Relaxed surfaces of TiGe2O6 (Pbcn)

Miller indices refer to the conventional cell with roughly a = 13.2 Å, b = 5.4 Å, c = 4.8 Å. A slab's termination, or an adsorbate's site, needn't be the most stable one. Unless it was free, the lattice is the bulk crystal's, which may come from another functional.

A (010) slab (16 Ge, 48 O and 8 Ti atoms), relaxed in r2SCAN:
72
Lattice="4.8193 0 0 0 13.2058 0 0 0 24.2395" pbc="T T F"
O 2.583 3.357 7.288
O 4.716 5.416 7.295
O 2.513 7.79 7.295
O 4.646 9.848 7.288
O 4.591 1.133 7.353
O 2.638 12.073 7.353
Ti 1.205 0 7.805
Ge 1.243 4.382 7.874
Ge 1.167 8.823 7.874
Ti 3.615 6.603 8.339
Ge 3.612 2.261 8.444
Ge 3.617 10.945 8.444
O 2.107 1.216 8.839
O 0.303 11.99 8.839
O 0.327 3.243 8.879
O 2.086 5.58 8.852
O 0.324 7.626 8.852
O 2.083 9.963 8.879
O 4.493 1.222 10.022
O 2.786 3.228 10.021
O 4.443 9.978 10.021
O 2.736 11.983 10.022
O 4.437 5.555 10.055
O 2.792 7.651 10.055
Ge 1.221 2.214 10.328
Ge 1.188 10.992 10.328
Ti 1.205 6.603 10.397
Ti 3.615 0 11.184
Ge 3.654 4.365 11.236
Ge 3.575 8.841 11.236
O 2.012 1.038 11.481
O 0.407 3.358 11.524
O 2.083 5.359 11.541
O 0.327 7.846 11.541
O 2.003 9.847 11.524
O 0.398 12.168 11.481
O 2.816 3.358 12.715
O 4.492 5.359 12.698
O 2.737 7.846 12.698
O 4.413 9.847 12.715
O 4.421 1.038 12.758
O 2.808 12.168 12.758
Ge 1.244 4.365 13.003
Ge 1.165 8.841 13.003
Ti 1.205 0 13.055
Ti 3.615 6.603 13.842
Ge 3.631 2.214 13.912
Ge 3.598 10.992 13.912
O 2.083 1.222 14.218
O 0.376 3.228 14.219
O 2.028 5.555 14.185
O 0.382 7.651 14.185
O 2.033 9.978 14.219
O 0.327 11.983 14.218
O 4.516 1.216 15.401
O 2.736 3.243 15.36
O 4.496 5.58 15.387
O 2.733 7.626 15.387
O 4.493 9.963 15.36
O 2.713 11.99 15.401
Ge 1.202 2.261 15.795
Ge 1.207 10.945 15.795
Ti 1.205 6.603 15.9
Ti 3.615 0 16.434
Ge 3.652 4.382 16.366
Ge 3.577 8.823 16.366
O 2.182 1.133 16.886
O 2.306 5.416 16.945
O 0.104 7.79 16.945
O 0.228 12.073 16.886
O 0.173 3.357 16.952
O 2.237 9.848 16.952

A (010) slab with OH added as an adsorbate (32 Ge, 1 H, 97 O and 16 Ti atoms, net moment 1 μB), relaxed in r2SCAN with the first 72 atoms held:
146
Lattice="9.6387 0 0 0 13.2058 0 0 0 24.2395" pbc="T T F"
O 2.583 3.357 6.038
O 7.402 3.357 6.038
O 4.716 5.416 6.045
O 9.535 5.416 6.045
O 2.513 7.79 6.045
O 7.333 7.79 6.045
O 4.646 9.848 6.038
O 9.466 9.848 6.038
O 4.591 1.133 6.103
O 9.411 1.133 6.103
O 2.638 12.073 6.103
O 7.457 12.073 6.103
Ti 1.205 0 6.555
Ti 6.024 0 6.555
Ge 1.243 4.382 6.624
Ge 6.062 4.382 6.624
Ge 1.167 8.823 6.624
Ge 5.986 8.823 6.624
Ti 3.615 6.603 7.089
Ti 8.434 6.603 7.089
Ge 3.612 2.261 7.194
Ge 8.431 2.261 7.194
Ge 3.617 10.945 7.194
Ge 8.436 10.945 7.194
O 2.107 1.216 7.589
O 6.926 1.216 7.589
O 0.327 3.243 7.629
O 5.146 3.243 7.629
O 2.086 5.58 7.602
O 6.905 5.58 7.602
O 0.324 7.626 7.602
O 5.143 7.626 7.602
O 2.083 9.963 7.629
O 6.902 9.963 7.629
O 0.303 11.99 7.589
O 5.122 11.99 7.589
O 4.493 1.222 8.772
O 9.312 1.222 8.772
O 2.786 3.228 8.771
O 7.605 3.228 8.771
O 4.437 5.555 8.805
O 9.257 5.555 8.805
O 2.792 7.651 8.805
O 7.611 7.651 8.805
O 4.443 9.978 8.771
O 9.262 9.978 8.771
O 2.736 11.983 8.772
O 7.556 11.983 8.772
Ge 1.221 2.214 9.078
Ge 6.041 2.214 9.078
Ti 1.205 6.603 9.147
Ti 6.024 6.603 9.147
Ge 1.188 10.992 9.078
Ge 6.008 10.992 9.078
Ti 3.615 0 9.934
Ti 8.434 0 9.934
Ge 3.654 4.365 9.986
Ge 8.473 4.365 9.986
Ge 3.575 8.841 9.986
Ge 8.394 8.841 9.986
O 2.012 1.038 10.231
O 6.831 1.038 10.231
O 0.398 12.168 10.231
O 5.217 12.168 10.231
O 0.407 3.358 10.274
O 5.226 3.358 10.274
O 2.083 5.359 10.291
O 6.902 5.359 10.291
O 0.327 7.846 10.291
O 5.146 7.846 10.291
O 2.003 9.847 10.274
O 6.822 9.847 10.274
O 4.5 5.353 11.429
O 7.566 7.846 11.45
O 2.731 7.851 11.432
O 4.407 1.044 11.516
O 9.238 1.037 11.512
O 2.801 3.351 11.478
O 7.628 3.352 11.466
O 9.308 5.36 11.452
O 4.434 9.851 11.472
O 9.238 9.852 11.495
O 2.821 12.158 11.513
O 7.624 12.169 11.525
Ge 6.07 4.367 11.723
Ge 1.157 8.837 11.725
Ti 6.04 0.023 11.815
Ge 1.23 4.348 11.769
Ge 6.006 8.852 11.767
Ti 1.182 13.166 11.816
Ti 3.621 6.603 12.566
Ti 8.442 6.604 12.592
Ge 3.661 11.015 12.649
Ge 3.571 2.185 12.662
Ge 8.435 2.188 12.68
Ge 8.443 11.046 12.714
O 2.029 5.548 12.926
O 6.846 5.552 12.927
O 0.39 7.669 12.943
O 5.209 7.653 12.921
O 0.336 12.001 12.938
O 2.039 1.196 13.009
O 6.91 1.195 12.977
O 0.343 3.21 12.981
O 5.157 3.259 12.951
O 2.083 9.932 12.959
O 6.905 9.99 12.996
O 5.178 12.003 12.991
O 4.458 1.286 14.14
O 2.666 3.23 14.148
O 7.519 3.278 14.094
O 4.469 5.581 14.101
O 9.327 5.587 14.135
O 2.782 7.604 14.106
O 7.567 7.607 14.138
O 4.58 9.936 14.13
O 2.791 11.899 14.145
O 9.363 9.988 14.192
O 9.25 1.217 14.262
O 7.563 11.993 14.284
Ge 5.848 2.506 14.539
Ge 1.167 2.176 14.579
Ti 6.083 6.503 14.63
Ti 1.183 6.662 14.634
Ge 1.449 10.658 14.565
Ge 6.081 10.944 14.585
Ge 8.514 4.352 15.1
Ge 3.519 4.469 15.087
Ge 3.758 8.693 15.093
Ge 8.386 8.82 15.126
Ti 3.65 13.186 15.148
Ti 8.015 0.301 15.356
O 2.162 1.02 15.655
O 6.649 1.406 15.685
O 0.193 3.349 15.719
O 4.866 3.512 15.723
O 7.163 5.374 15.694
O 2.23 5.498 15.713
O 5.039 7.667 15.718
O 0.103 7.805 15.704
O 2.426 9.654 15.747
O 7.049 9.799 15.737
O 0.622 11.759 15.718
O 5.083 12.097 15.652
O 8.517 13.19 17.032
H 9.266 12.589 17.164

A (010) slab with OH added as an adsorbate (32 Ge, 1 H, 97 O and 16 Ti atoms, net moment 1 μB), relaxed in r2SCAN with the first 72 atoms held:
146
Lattice="9.6387 0 0 0 13.2058 0 0 0 24.2395" pbc="T T F"
O 2.583 3.357 6.038
O 7.402 3.357 6.038
O 4.716 5.416 6.045
O 9.535 5.416 6.045
O 2.513 7.79 6.045
O 7.333 7.79 6.045
O 4.646 9.848 6.038
O 9.466 9.848 6.038
O 4.591 1.133 6.103
O 9.411 1.133 6.103
O 2.638 12.073 6.103
O 7.457 12.073 6.103
Ti 1.205 0 6.555
Ti 6.024 0 6.555
Ge 1.243 4.382 6.624
Ge 6.062 4.382 6.624
Ge 1.167 8.823 6.624
Ge 5.986 8.823 6.624
Ti 3.615 6.603 7.089
Ti 8.434 6.603 7.089
Ge 3.612 2.261 7.194
Ge 8.431 2.261 7.194
Ge 3.617 10.945 7.194
Ge 8.436 10.945 7.194
O 2.107 1.216 7.589
O 6.926 1.216 7.589
O 0.327 3.243 7.629
O 5.146 3.243 7.629
O 2.086 5.58 7.602
O 6.905 5.58 7.602
O 0.324 7.626 7.602
O 5.143 7.626 7.602
O 2.083 9.963 7.629
O 6.902 9.963 7.629
O 0.303 11.99 7.589
O 5.122 11.99 7.589
O 4.493 1.222 8.772
O 9.312 1.222 8.772
O 2.786 3.228 8.771
O 7.605 3.228 8.771
O 4.437 5.555 8.805
O 9.257 5.555 8.805
O 2.792 7.651 8.805
O 7.611 7.651 8.805
O 4.443 9.978 8.771
O 9.262 9.978 8.771
O 2.736 11.983 8.772
O 7.556 11.983 8.772
Ge 1.221 2.214 9.078
Ge 6.041 2.214 9.078
Ti 1.205 6.603 9.147
Ti 6.024 6.603 9.147
Ge 1.188 10.992 9.078
Ge 6.008 10.992 9.078
Ti 3.615 0 9.934
Ti 8.434 0 9.934
Ge 3.654 4.365 9.986
Ge 8.473 4.365 9.986
Ge 3.575 8.841 9.986
Ge 8.394 8.841 9.986
O 2.012 1.038 10.231
O 6.831 1.038 10.231
O 0.398 12.168 10.231
O 5.217 12.168 10.231
O 0.407 3.358 10.274
O 5.226 3.358 10.274
O 2.083 5.359 10.291
O 6.902 5.359 10.291
O 0.327 7.846 10.291
O 5.146 7.846 10.291
O 2.003 9.847 10.274
O 6.822 9.847 10.274
O 2.835 3.337 11.443
O 7.545 7.83 11.447
O 9.219 9.86 11.443
O 4.455 1.041 11.479
O 9.275 1.063 11.502
O 7.668 3.365 11.464
O 4.491 5.363 11.462
O 9.309 5.38 11.469
O 2.72 7.829 11.471
O 4.385 9.835 11.475
O 2.791 12.161 11.498
O 7.609 12.174 11.471
Ge 1.267 4.365 11.721
Ge 6.062 4.366 11.748
Ge 1.159 8.841 11.716
Ti 6.019 0.003 11.765
Ge 5.95 8.799 11.785
Ti 1.226 0.039 11.852
Ti 8.394 6.596 12.595
Ge 8.353 10.975 12.632
Ge 3.707 2.256 12.659
Ge 8.555 2.268 12.665
Ti 3.513 6.509 12.664
Ge 3.54 10.972 12.659
O 5.255 3.234 12.945
O 2.045 5.499 12.874
O 6.863 5.546 12.945
O 6.802 9.958 12.948
O 2.207 1.206 12.975
O 7.008 1.205 12.971
O 0.463 3.286 12.975
O 5.154 7.618 12.975
O 0.339 7.749 12.955
O 1.959 9.978 12.951
O 5.094 11.987 12.961
O 0.214 12.059 13.025
O 4.607 1.199 14.086
O 9.494 1.305 14.14
O 7.686 3.218 14.111
O 7.459 7.684 14.136
O 4.404 9.999 14.128
O 9.192 9.991 14.094
O 2.63 11.957 14.133
O 7.462 11.975 14.077
O 2.871 3.279 14.191
O 2.668 7.567 14.194
O 4.464 5.498 14.303
O 9.317 5.761 14.251
Ge 6.267 2.021 14.523
Ge 1.167 10.887 14.546
Ge 5.871 11.116 14.529
Ge 1.261 2.417 14.637
Ti 5.963 6.617 14.663
Ti 0.796 7.195 14.811
Ti 8.615 13.112 14.978
Ti 3.521 0.085 15.059
Ge 8.48 4.458 15.123
Ge 3.557 8.784 15.119
Ge 8.056 9.037 15.091
Ge 4.073 4.067 15.293
O 7.24 0.934 15.626
O 2.109 9.705 15.649
O 4.911 12.209 15.638
O 2.189 1.222 15.679
O 5.433 3.06 15.699
O 0.259 3.54 15.72
O 7.095 5.426 15.687
O 4.917 7.817 15.72
O 6.778 10.033 15.716
O 0.262 11.989 15.687
O 9.312 8.13 15.929
O 1.903 6.542 16.106
H 2.768 5.192 16.741
O 3.377 4.432 16.82

A (010) slab with OH added as an adsorbate (32 Ge, 1 H, 97 O and 16 Ti atoms, net moment 1 μB), relaxed in r2SCAN with the first 72 atoms held:
146
Lattice="9.6387 0 0 0 13.2058 0 0 0 24.2395" pbc="T T F"
O 2.583 3.357 6.038
O 7.402 3.357 6.038
O 4.716 5.416 6.045
O 9.535 5.416 6.045
O 2.513 7.79 6.045
O 7.333 7.79 6.045
O 4.646 9.848 6.038
O 9.466 9.848 6.038
O 4.591 1.133 6.103
O 9.411 1.133 6.103
O 2.638 12.073 6.103
O 7.457 12.073 6.103
Ti 1.205 0 6.555
Ti 6.024 0 6.555
Ge 1.243 4.382 6.624
Ge 6.062 4.382 6.624
Ge 1.167 8.823 6.624
Ge 5.986 8.823 6.624
Ti 3.615 6.603 7.089
Ti 8.434 6.603 7.089
Ge 3.612 2.261 7.194
Ge 8.431 2.261 7.194
Ge 3.617 10.945 7.194
Ge 8.436 10.945 7.194
O 2.107 1.216 7.589
O 6.926 1.216 7.589
O 0.327 3.243 7.629
O 5.146 3.243 7.629
O 2.086 5.58 7.602
O 6.905 5.58 7.602
O 0.324 7.626 7.602
O 5.143 7.626 7.602
O 2.083 9.963 7.629
O 6.902 9.963 7.629
O 0.303 11.99 7.589
O 5.122 11.99 7.589
O 4.493 1.222 8.772
O 9.312 1.222 8.772
O 2.786 3.228 8.771
O 7.605 3.228 8.771
O 4.437 5.555 8.805
O 9.257 5.555 8.805
O 2.792 7.651 8.805
O 7.611 7.651 8.805
O 4.443 9.978 8.771
O 9.262 9.978 8.771
O 2.736 11.983 8.772
O 7.556 11.983 8.772
Ge 1.221 2.214 9.078
Ge 6.041 2.214 9.078
Ti 1.205 6.603 9.147
Ti 6.024 6.603 9.147
Ge 1.188 10.992 9.078
Ge 6.008 10.992 9.078
Ti 3.615 0 9.934
Ti 8.434 0 9.934
Ge 3.654 4.365 9.986
Ge 8.473 4.365 9.986
Ge 3.575 8.841 9.986
Ge 8.394 8.841 9.986
O 2.012 1.038 10.231
O 6.831 1.038 10.231
O 0.398 12.168 10.231
O 5.217 12.168 10.231
O 0.407 3.358 10.274
O 5.226 3.358 10.274
O 2.083 5.359 10.291
O 6.902 5.359 10.291
O 0.327 7.846 10.291
O 5.146 7.846 10.291
O 2.003 9.847 10.274
O 6.822 9.847 10.274
O 7.605 3.369 11.436
O 4.481 5.361 11.436
O 9.324 5.353 11.433
O 2.748 7.84 11.444
O 7.559 7.862 11.443
O 4.382 1.032 11.52
O 9.236 1.045 11.457
O 2.802 3.335 11.526
O 4.444 9.859 11.481
O 9.253 9.858 11.496
O 2.815 12.164 11.523
O 7.642 12.175 11.544
Ge 1.251 4.349 11.741
Ge 1.176 8.84 11.748
Ge 6.033 4.365 11.753
Ge 5.999 8.849 11.751
Ti 1.219 13.196 11.807
Ti 5.999 13.187 11.813
Ge 8.367 2.192 12.571
Ti 3.626 6.603 12.595
Ti 8.459 6.605 12.572
Ge 3.587 2.13 12.745
Ge 3.669 11.022 12.694
Ge 8.491 11.05 12.695
O 6.812 1.255 12.921
O 0.319 3.243 12.94
O 6.848 5.553 12.915
O 5.221 7.643 12.924
O 0.402 7.654 12.926
O 5.125 3.243 12.976
O 2.04 5.513 12.955
O 2.112 9.938 12.965
O 6.936 9.984 13.01
O 0.411 11.979 12.974
O 5.16 12.041 13
O 2.008 1.196 13.062
O 9.14 1.248 13.969
O 7.479 3.271 14.078
O 4.491 5.56 14.133
O 9.303 5.591 14.096
O 2.778 7.587 14.138
O 7.612 7.606 14.113
O 4.627 9.912 14.129
O 4.509 1.226 14.221
O 9.444 9.944 14.193
O 2.836 11.903 14.204
O 2.664 3.115 14.309
O 7.717 11.957 14.258
Ge 0.976 2.346 14.502
Ge 5.965 2.293 14.499
Ge 1.416 10.805 14.532
Ti 1.28 6.502 14.641
Ti 6.036 6.601 14.617
Ge 6.302 10.706 14.666
Ge 3.666 4.348 15.132
Ge 8.37 4.447 15.059
Ge 8.586 8.682 15.117
Ge 3.682 8.771 15.099
Ti 8.514 0.152 15.246
Ti 4.104 12.86 15.301
O 7.04 1.126 15.59
O 5.038 3.395 15.712
O 0.041 3.46 15.67
O 2.341 5.39 15.725
O 7.083 5.471 15.701
O 0.238 7.659 15.728
O 4.993 7.742 15.707
O 2.345 9.738 15.727
O 0.36 11.867 15.685
O 0.914 1.05 15.826
O 7.284 9.652 15.794
O 5.494 11.746 15.824
H 1.775 0.691 16.24
O 3.176 0.142 16.584

A (010) slab (32 Ge, 96 O and 16 Ti atoms), relaxed in r2SCAN with the first 72 atoms held:
144
Lattice="9.6387 0 0 0 13.2058 0 0 0 24.2395" pbc="T T F"
O 2.583 3.357 6.038
O 7.402 3.357 6.038
O 4.716 5.416 6.045
O 9.535 5.416 6.045
O 2.513 7.79 6.045
O 7.333 7.79 6.045
O 4.646 9.848 6.038
O 9.466 9.848 6.038
O 4.591 1.133 6.103
O 9.411 1.133 6.103
O 2.638 12.073 6.103
O 7.457 12.073 6.103
Ti 1.205 0 6.555
Ti 6.024 0 6.555
Ge 1.243 4.382 6.624
Ge 6.062 4.382 6.624
Ge 1.167 8.823 6.624
Ge 5.986 8.823 6.624
Ti 3.615 6.603 7.089
Ti 8.434 6.603 7.089
Ge 3.612 2.261 7.194
Ge 8.431 2.261 7.194
Ge 3.617 10.945 7.194
Ge 8.436 10.945 7.194
O 2.107 1.216 7.589
O 6.926 1.216 7.589
O 0.327 3.243 7.629
O 5.146 3.243 7.629
O 2.086 5.58 7.602
O 6.905 5.58 7.602
O 0.324 7.626 7.602
O 5.143 7.626 7.602
O 2.083 9.963 7.629
O 6.902 9.963 7.629
O 0.303 11.99 7.589
O 5.122 11.99 7.589
O 4.493 1.222 8.772
O 9.312 1.222 8.772
O 2.786 3.228 8.771
O 7.605 3.228 8.771
O 4.437 5.555 8.805
O 9.257 5.555 8.805
O 2.792 7.651 8.805
O 7.611 7.651 8.805
O 4.443 9.978 8.771
O 9.262 9.978 8.771
O 2.736 11.983 8.772
O 7.556 11.983 8.772
Ge 1.221 2.214 9.078
Ge 6.041 2.214 9.078
Ti 1.205 6.603 9.147
Ti 6.024 6.603 9.147
Ge 1.188 10.992 9.078
Ge 6.008 10.992 9.078
Ti 3.615 0 9.934
Ti 8.434 0 9.934
Ge 3.654 4.365 9.986
Ge 8.473 4.365 9.986
Ge 3.575 8.841 9.986
Ge 8.394 8.841 9.986
O 2.012 1.038 10.231
O 6.831 1.038 10.231
O 0.398 12.168 10.231
O 5.217 12.168 10.231
O 0.407 3.358 10.274
O 5.226 3.358 10.274
O 2.083 5.359 10.291
O 6.902 5.359 10.291
O 0.327 7.846 10.291
O 5.146 7.846 10.291
O 2.003 9.847 10.274
O 6.822 9.847 10.274
O 4.493 5.359 11.448
O 9.312 5.36 11.448
O 2.737 7.847 11.448
O 7.556 7.846 11.449
O 4.421 1.038 11.509
O 9.24 1.038 11.508
O 2.816 3.358 11.465
O 7.635 3.358 11.465
O 4.413 9.847 11.465
O 9.232 9.848 11.465
O 2.808 12.168 11.508
O 7.627 12.167 11.509
Ti 6.024 0 11.805
Ge 1.244 4.365 11.754
Ge 6.064 4.364 11.754
Ge 1.165 8.84 11.753
Ge 5.985 8.841 11.753
Ti 1.205 13.204 11.806
Ti 3.615 6.603 12.594
Ti 8.434 6.603 12.594
Ge 3.63 2.214 12.662
Ge 8.45 2.213 12.662
Ge 3.599 10.992 12.663
Ge 8.417 10.991 12.662
O 2.028 5.555 12.936
O 6.847 5.555 12.935
O 0.382 7.651 12.935
O 5.201 7.651 12.935
O 2.082 1.222 12.967
O 6.901 1.223 12.967
O 0.375 3.227 12.968
O 5.195 3.228 12.968
O 2.034 9.978 12.969
O 6.852 9.978 12.968
O 0.327 11.982 12.968
O 5.146 11.984 12.967
O 4.516 1.216 14.15
O 2.736 3.243 14.11
O 7.555 3.242 14.111
O 4.496 5.58 14.137
O 9.315 5.58 14.138
O 2.733 7.627 14.137
O 7.553 7.626 14.138
O 4.494 9.962 14.111
O 9.313 9.962 14.109
O 2.714 11.99 14.15
O 7.532 11.99 14.15
O 9.335 1.214 14.151
Ge 1.202 2.26 14.545
Ge 6.021 2.26 14.545
Ge 1.208 10.945 14.544
Ge 6.027 10.945 14.547
Ti 1.205 6.603 14.65
Ti 6.024 6.603 14.65
Ge 3.652 4.383 15.115
Ge 8.471 4.382 15.115
Ge 3.577 8.823 15.117
Ge 8.398 8.823 15.117
Ti 3.615 0 15.184
Ti 8.433 0 15.185
O 2.182 1.132 15.636
O 6.999 1.131 15.634
O 0.23 12.071 15.636
O 5.049 12.072 15.637
O 0.174 3.358 15.701
O 4.994 3.359 15.701
O 2.306 5.417 15.695
O 7.125 5.416 15.694
O 0.105 7.79 15.695
O 4.923 7.789 15.695
O 2.237 9.848 15.702
O 7.057 9.848 15.702

A (010) slab (32 Ge, 96 O and 16 Ti atoms), relaxed in HSE06+D4 with the first 72 atoms held:
144
Lattice="9.6387 0 0 0 13.2058 0 0 0 24.2395" pbc="T T F"
O 2.583 3.357 6.038
O 7.402 3.357 6.038
O 4.716 5.416 6.045
O 9.535 5.416 6.045
O 2.513 7.79 6.045
O 7.333 7.79 6.045
O 4.646 9.848 6.038
O 9.466 9.848 6.038
O 4.591 1.133 6.103
O 9.411 1.133 6.103
O 2.638 12.073 6.103
O 7.457 12.073 6.103
Ti 1.205 0 6.555
Ti 6.024 0 6.555
Ge 1.243 4.382 6.624
Ge 6.062 4.382 6.624
Ge 1.167 8.823 6.624
Ge 5.986 8.823 6.624
Ti 3.615 6.603 7.089
Ti 8.434 6.603 7.089
Ge 3.612 2.261 7.194
Ge 8.431 2.261 7.194
Ge 3.617 10.945 7.194
Ge 8.436 10.945 7.194
O 2.107 1.216 7.589
O 6.926 1.216 7.589
O 0.327 3.243 7.629
O 5.146 3.243 7.629
O 2.086 5.58 7.602
O 6.905 5.58 7.602
O 0.324 7.626 7.602
O 5.143 7.626 7.602
O 2.083 9.963 7.629
O 6.902 9.963 7.629
O 0.303 11.99 7.589
O 5.122 11.99 7.589
O 4.493 1.222 8.772
O 9.312 1.222 8.772
O 2.786 3.228 8.771
O 7.605 3.228 8.771
O 4.437 5.555 8.805
O 9.257 5.555 8.805
O 2.792 7.651 8.805
O 7.611 7.651 8.805
O 4.443 9.978 8.771
O 9.262 9.978 8.771
O 2.736 11.983 8.772
O 7.556 11.983 8.772
Ge 1.221 2.214 9.078
Ge 6.041 2.214 9.078
Ti 1.205 6.603 9.147
Ti 6.024 6.603 9.147
Ge 1.188 10.992 9.078
Ge 6.008 10.992 9.078
Ti 3.615 0 9.934
Ti 8.434 0 9.934
Ge 3.654 4.365 9.986
Ge 8.473 4.365 9.986
Ge 3.575 8.841 9.986
Ge 8.394 8.841 9.986
O 2.012 1.038 10.231
O 6.831 1.038 10.231
O 0.398 12.168 10.231
O 5.217 12.168 10.231
O 0.407 3.358 10.274
O 5.226 3.358 10.274
O 2.083 5.359 10.291
O 6.902 5.359 10.291
O 0.327 7.846 10.291
O 5.146 7.846 10.291
O 2.003 9.847 10.274
O 6.822 9.847 10.274
O 2.818 3.365 11.443
O 7.637 3.365 11.443
O 4.492 5.359 11.432
O 9.311 5.359 11.432
O 2.737 7.847 11.432
O 7.556 7.847 11.432
O 4.411 9.84 11.443
O 9.23 9.84 11.443
O 4.421 1.029 11.483
O 9.241 1.029 11.483
O 2.808 12.177 11.483
O 7.627 12.177 11.483
Ge 1.243 4.366 11.731
Ge 6.063 4.366 11.731
Ge 1.166 8.84 11.731
Ge 5.986 8.84 11.731
Ti 1.205 0 11.783
Ti 6.024 0 11.783
Ge 3.625 2.21 12.619
Ge 8.444 2.21 12.619
Ti 3.615 6.603 12.554
Ti 8.434 6.603 12.554
Ge 3.604 10.995 12.619
Ge 8.424 10.995 12.619
O 2.073 1.23 12.916
O 6.892 1.23 12.916
O 0.372 3.222 12.931
O 5.191 3.222 12.931
O 2.032 5.56 12.898
O 6.851 5.56 12.898
O 0.378 7.646 12.898
O 5.197 7.646 12.898
O 2.038 9.984 12.931
O 6.857 9.984 12.931
O 0.337 11.976 12.916
O 5.156 11.976 12.916
O 4.506 1.211 14.115
O 9.326 1.211 14.115
O 2.731 3.24 14.057
O 7.551 3.24 14.057
O 4.496 5.588 14.082
O 9.316 5.588 14.082
O 2.733 7.618 14.082
O 7.552 7.618 14.082
O 4.498 9.966 14.057
O 9.317 9.966 14.057
O 2.723 11.995 14.115
O 7.542 11.995 14.115
Ge 1.193 2.27 14.486
Ge 6.012 2.27 14.486
Ge 1.217 10.936 14.486
Ge 6.036 10.936 14.486
Ti 1.205 6.603 14.587
Ti 6.024 6.603 14.587
Ge 3.643 4.389 15.044
Ge 8.462 4.389 15.044
Ge 3.586 8.816 15.044
Ge 8.405 8.816 15.044
Ti 3.615 0 15.156
Ti 8.434 0 15.156
O 2.186 1.136 15.567
O 7.005 1.136 15.567
O 0.162 3.37 15.629
O 4.981 3.37 15.629
O 2.301 5.423 15.619
O 7.12 5.423 15.619
O 0.109 7.783 15.619
O 4.928 7.783 15.619
O 2.248 9.836 15.629
O 7.067 9.836 15.629
O 0.224 12.07 15.567
O 5.043 12.07 15.567

A (010) slab with OH added as an adsorbate (32 Ge, 1 H, 97 O and 16 Ti atoms, net moment 1 μB), relaxed in HSE06+D4 with the first 72 atoms held:
146
Lattice="9.6387 0 0 0 13.2058 0 0 0 24.2395" pbc="T T F"
O 2.583 3.357 6.038
O 7.402 3.357 6.038
O 4.716 5.416 6.045
O 9.535 5.416 6.045
O 2.513 7.79 6.045
O 7.333 7.79 6.045
O 4.646 9.848 6.038
O 9.466 9.848 6.038
O 4.591 1.133 6.103
O 9.411 1.133 6.103
O 2.638 12.073 6.103
O 7.457 12.073 6.103
Ti 1.205 0 6.555
Ti 6.024 0 6.555
Ge 1.243 4.382 6.624
Ge 6.062 4.382 6.624
Ge 1.167 8.823 6.624
Ge 5.986 8.823 6.624
Ti 3.615 6.603 7.089
Ti 8.434 6.603 7.089
Ge 3.612 2.261 7.194
Ge 8.431 2.261 7.194
Ge 3.617 10.945 7.194
Ge 8.436 10.945 7.194
O 2.107 1.216 7.589
O 6.926 1.216 7.589
O 0.327 3.243 7.629
O 5.146 3.243 7.629
O 2.086 5.58 7.602
O 6.905 5.58 7.602
O 0.324 7.626 7.602
O 5.143 7.626 7.602
O 2.083 9.963 7.629
O 6.902 9.963 7.629
O 0.303 11.99 7.589
O 5.122 11.99 7.589
O 4.493 1.222 8.772
O 9.312 1.222 8.772
O 2.786 3.228 8.771
O 7.605 3.228 8.771
O 4.437 5.555 8.805
O 9.257 5.555 8.805
O 2.792 7.651 8.805
O 7.611 7.651 8.805
O 4.443 9.978 8.771
O 9.262 9.978 8.771
O 2.736 11.983 8.772
O 7.556 11.983 8.772
Ge 1.221 2.214 9.078
Ge 6.041 2.214 9.078
Ti 1.205 6.603 9.147
Ti 6.024 6.603 9.147
Ge 1.188 10.992 9.078
Ge 6.008 10.992 9.078
Ti 3.615 0 9.934
Ti 8.434 0 9.934
Ge 3.654 4.365 9.986
Ge 8.473 4.365 9.986
Ge 3.575 8.841 9.986
Ge 8.394 8.841 9.986
O 2.012 1.038 10.231
O 6.831 1.038 10.231
O 0.398 12.168 10.231
O 5.217 12.168 10.231
O 0.407 3.358 10.274
O 5.226 3.358 10.274
O 2.083 5.359 10.291
O 6.902 5.359 10.291
O 0.327 7.846 10.291
O 5.146 7.846 10.291
O 2.003 9.847 10.274
O 6.822 9.847 10.274
O 7.629 3.361 11.439
O 4.5 5.354 11.411
O 9.309 5.359 11.434
O 7.566 7.847 11.432
O 2.731 7.85 11.413
O 4.431 9.843 11.449
O 4.404 1.033 11.489
O 9.238 1.029 11.484
O 2.803 3.358 11.453
O 9.237 9.848 11.476
O 2.819 12.166 11.49
O 7.627 12.178 11.501
Ge 1.23 4.349 11.746
Ge 6.069 4.368 11.701
Ge 1.157 8.838 11.703
Ge 6.006 8.852 11.745
Ti 6.04 0.021 11.791
Ti 1.181 13.163 11.794
Ti 3.623 6.604 12.525
Ge 3.563 2.18 12.618
Ge 8.428 2.188 12.629
Ti 8.445 6.605 12.551
Ge 3.667 11.02 12.609
Ge 8.452 11.054 12.68
O 6.902 1.205 12.912
O 0.336 3.205 12.943
O 5.151 3.253 12.909
O 2.035 5.55 12.891
O 6.85 5.556 12.888
O 5.205 7.65 12.886
O 0.388 7.662 12.904
O 2.089 9.937 12.919
O 0.338 12.008 12.906
O 5.19 11.989 12.935
O 2.024 1.207 12.956
O 6.913 9.994 12.96
O 7.512 3.273 14.038
O 4.473 5.586 14.044
O 2.785 7.592 14.048
O 4.446 1.278 14.099
O 2.663 3.226 14.089
O 9.328 5.594 14.077
O 7.57 7.596 14.08
O 4.586 9.936 14.076
O 9.375 9.994 14.144
O 2.801 11.899 14.116
O 9.24 1.217 14.227
O 7.567 11.997 14.251
Ge 1.157 2.186 14.516
Ge 5.837 2.513 14.481
Ge 1.466 10.636 14.519
Ge 6.091 10.928 14.526
Ti 6.088 6.497 14.566
Ti 1.186 6.656 14.569
Ge 8.507 4.355 15.023
Ge 3.512 4.473 15.01
Ge 3.775 8.677 15.017
Ge 8.401 8.812 15.048
Ti 3.649 13.19 15.13
Ti 8.019 0.299 15.326
O 2.171 1.028 15.584
O 6.658 1.403 15.609
O 0.183 3.359 15.645
O 4.856 3.52 15.65
O 7.16 5.376 15.615
O 2.229 5.5 15.636
O 5.051 7.655 15.643
O 0.112 7.797 15.623
O 5.08 12.092 15.584
O 2.446 9.625 15.678
O 7.066 9.785 15.664
O 0.665 11.712 15.714
O 8.539 13.188 16.983
H 9.288 12.603 17.153
